Relaxed structures: Pm-3m ScF3(110) on P63/mmc MoS2(0001)

3 cells of ScF3(110) on 8 of MoS2(0001), with [1-10] along [1-100]; the film is strained by +5.0% and −3.5% in the plane and +0.8% along its normal. The learned potential PET-MAD placed the film on the substrate, for up to three pairs of terminations. DFT then relaxed up to 6 Å on each side of the interface, with the rest of the substrate held and the rest of the film rigid, and the same atoms of each slab alone.

The interface (63 F, 32 Mo, 64 S and 21 Sc atoms), relaxed in r2SCAN+rVV10:
180
Lattice="0 5.4989 0 -12.6991 0 0 0 0 60.48" pbc="T T F"
S -11.113 0.918 7.797
S -7.938 0.918 7.797
S -4.763 0.918 7.797
S -1.589 0.918 7.797
S -9.525 3.667 7.797
S -6.351 3.667 7.797
S -3.176 3.667 7.797
S -0.001 3.667 7.797
Mo -9.527 1.833 9.352
Mo -6.352 1.833 9.352
Mo -3.177 1.833 9.352
Mo -0.002 1.833 9.352
Mo -11.114 4.583 9.352
Mo -7.939 4.583 9.352
Mo -4.764 4.583 9.352
Mo -1.59 4.583 9.352
S -11.114 0.918 10.908
S -7.939 0.918 10.908
S -4.764 0.918 10.908
S -1.589 0.918 10.908
S -9.526 3.668 10.908
S -6.352 3.668 10.908
S -3.177 3.668 10.908
S -0.002 3.668 10.908
S -9.524 1.833 13.958
S -6.349 1.833 13.958
S -3.175 1.833 13.958
S 0 1.833 13.958
S -11.112 4.582 13.958
S -7.937 4.582 13.958
S -4.762 4.582 13.958
S -1.587 4.582 13.958
Mo -11.112 0.916 15.513
Mo -7.937 0.916 15.513
Mo -4.762 0.916 15.513
Mo -1.587 0.916 15.513
Mo -9.524 3.666 15.513
Mo -6.349 3.666 15.513
Mo -3.175 3.666 15.513
Mo 0 3.666 15.513
S -9.524 1.833 17.069
S -6.349 1.833 17.069
S -3.175 1.833 17.069
S 0 1.833 17.069
S -11.112 4.582 17.069
S -7.937 4.582 17.069
S -4.762 4.582 17.069
S -1.587 4.582 17.069
S -11.112 0.916 20.159
S -7.937 0.916 20.159
S -4.762 0.916 20.159
S -1.587 0.916 20.159
S -9.524 3.666 20.159
S -6.349 3.666 20.159
S -3.175 3.666 20.159
S 0 3.666 20.159
Mo -9.524 1.833 21.714
Mo -6.349 1.833 21.714
Mo -3.175 1.833 21.714
Mo 0 1.833 21.714
Mo -11.112 4.582 21.714
Mo -7.937 4.582 21.714
Mo -4.762 4.582 21.714
Mo -1.587 4.582 21.714
S -11.112 0.916 23.27
S -7.937 0.916 23.27
S -4.762 0.916 23.27
S -1.587 0.916 23.27
S -9.524 3.666 23.27
S -6.349 3.666 23.27
S -3.175 3.666 23.27
S 0 3.666 23.27
S -9.524 1.839 26.344
S -3.182 1.837 26.346
S -0.005 1.843 26.342
S -11.116 4.592 26.341
S -1.592 4.591 26.342
S -6.351 1.841 26.354
S -7.933 4.593 26.351
S -4.77 4.593 26.352
Mo -11.118 0.927 27.897
Mo -7.938 0.927 27.909
Mo -4.768 0.926 27.911
Mo -1.589 0.925 27.898
Mo -9.527 3.675 27.893
Mo -6.352 3.671 27.91
Mo -3.178 3.673 27.896
Mo -0.004 3.675 27.898
S -9.537 1.848 29.447
S -11.11 4.59 29.448
S -1.596 4.588 29.449
S -6.353 1.84 29.469
S -3.169 1.844 29.451
S -0.004 1.845 29.456
S -7.944 4.588 29.46
S -4.761 4.587 29.463
F -0.038 5.232 32.048
F -8.436 1.066 32.166
F -4.367 1.163 32.207
Sc -8.507 0.273 33.805
Sc -4.296 0.282 33.802
Sc -0.051 0.278 33.787
F -6.4 0.089 33.894
F -10.627 0.285 33.88
F -2.175 0.273 33.867
F -0.058 1.921 34.948
F -8.582 4.083 34.926
F -4.227 4.083 34.926
F -0.051 4.528 35.304
F -8.455 1.468 35.36
F -4.341 1.457 35.37
F -10.639 3.014 36.629
Sc -8.519 3.025 36.617
Sc -4.288 3.026 36.615
F -2.168 3.017 36.629
Sc -0.055 3.029 36.62
F -6.404 3.089 36.619
F -8.521 1.654 38.066
F -4.288 1.654 38.066
F -0.055 1.654 38.066
F -8.521 4.404 38.066
F -4.288 4.404 38.066
F -0.055 4.404 38.066
F -10.637 0.28 39.503
Sc -8.521 0.28 39.503
F -6.404 0.28 39.503
Sc -4.288 0.28 39.503
F -2.171 0.28 39.503
Sc -0.055 0.28 39.503
F -8.521 1.654 40.94
F -4.288 1.654 40.94
F -0.055 1.654 40.94
F -8.521 4.404 40.94
F -4.288 4.404 40.94
F -0.055 4.404 40.94
F -10.637 3.029 42.376
Sc -8.521 3.029 42.376
F -6.404 3.029 42.376
Sc -4.288 3.029 42.376
F -2.171 3.029 42.376
Sc -0.055 3.029 42.376
F -8.521 1.654 43.813
F -4.288 1.654 43.813
F -0.055 1.654 43.813
F -8.521 4.404 43.813
F -4.288 4.404 43.813
F -0.055 4.404 43.813
F -10.637 0.28 45.249
Sc -8.521 0.28 45.249
F -6.404 0.28 45.249
Sc -4.288 0.28 45.249
F -2.171 0.28 45.249
Sc -0.055 0.28 45.249
F -8.521 1.654 46.686
F -4.288 1.654 46.686
F -0.055 1.654 46.686
F -8.521 4.404 46.686
F -4.288 4.404 46.686
F -0.055 4.404 46.686
F -10.634 3.049 48.129
Sc -8.515 3.025 48.138
F -6.401 3.049 48.129
Sc -4.282 3.025 48.138
F -2.168 3.049 48.129
Sc -0.049 3.025 48.138
F -8.517 1.499 49.438
F -4.284 1.499 49.438
F -0.051 1.499 49.438
F -8.522 4.112 49.804
F -4.289 4.112 49.804
F -0.056 4.112 49.804
F -10.63 0.143 50.91
F -6.397 0.143 50.91
F -2.164 0.143 50.91
Sc -8.511 0.268 50.966
Sc -4.278 0.268 50.966
Sc -0.045 0.268 50.966
F -8.52 0.961 52.656
F -4.287 0.961 52.656
F -0.053 0.961 52.656

The strained slab of Pm-3m ScF3(110) alone (63 F and 21 Sc atoms), relaxed in r2SCAN+rVV10:
84
Lattice="0 5.4989 0 -12.6991 0 0 0 0 34.56" pbc="T T F"
F -0.063 0.08 6.928
F -8.518 1.029 7.08
F -4.298 1.025 7.082
Sc -0.058 0.293 8.733
F -6.409 0.171 8.832
Sc -8.521 0.321 8.756
Sc -4.294 0.319 8.758
F -10.638 0.277 8.85
F -2.18 0.275 8.853
F -8.562 4.172 9.939
F -4.261 4.162 9.932
F -0.06 1.808 10.039
F -0.058 4.407 10.142
F -4.337 1.545 10.294
F -8.483 1.553 10.287
F -10.643 3.059 11.611
Sc -8.524 3.064 11.595
F -6.409 3.109 11.606
Sc -4.293 3.063 11.595
F -2.176 3.061 11.611
Sc -0.058 3.057 11.6
F -8.527 1.689 13.047
F -4.294 1.689 13.047
F -0.061 1.689 13.047
F -8.527 4.438 13.047
F -4.294 4.438 13.047
F -0.061 4.438 13.047
F -10.644 0.314 14.484
Sc -8.527 0.314 14.484
F -6.411 0.314 14.484
Sc -4.294 0.314 14.484
F -2.178 0.314 14.484
Sc -0.061 0.314 14.484
F -8.527 1.689 15.921
F -4.294 1.689 15.921
F -0.061 1.689 15.921
F -8.527 4.438 15.921
F -4.294 4.438 15.921
F -0.061 4.438 15.921
F -10.644 3.063 17.357
Sc -8.527 3.063 17.357
F -6.411 3.063 17.357
Sc -4.294 3.063 17.357
F -2.178 3.063 17.357
Sc -0.061 3.063 17.357
F -8.527 1.689 18.794
F -4.294 1.689 18.794
F -0.061 1.689 18.794
F -8.527 4.438 18.794
F -4.294 4.438 18.794
F -0.061 4.438 18.794
F -10.644 0.314 20.231
Sc -8.527 0.314 20.231
F -6.411 0.314 20.231
Sc -4.294 0.314 20.231
F -2.178 0.314 20.231
Sc -0.061 0.314 20.231
F -8.527 1.689 21.667
F -4.294 1.689 21.667
F -0.061 1.689 21.667
F -8.527 4.438 21.667
F -4.294 4.438 21.667
F -0.061 4.438 21.667
F -10.641 3.084 23.111
Sc -8.522 3.06 23.119
F -6.408 3.084 23.111
Sc -4.289 3.06 23.119
F -2.175 3.084 23.111
Sc -0.056 3.06 23.119
F -8.524 1.533 24.419
F -4.291 1.533 24.419
F -0.058 1.533 24.419
F -8.529 4.146 24.786
F -4.296 4.146 24.786
F -0.062 4.146 24.786
F -10.636 0.177 25.891
F -6.403 0.177 25.891
F -2.17 0.177 25.891
Sc -8.517 0.303 25.947
Sc -4.284 0.303 25.947
Sc -0.051 0.303 25.947
F -8.526 0.995 27.638
F -4.293 0.995 27.638
F -0.06 0.995 27.638
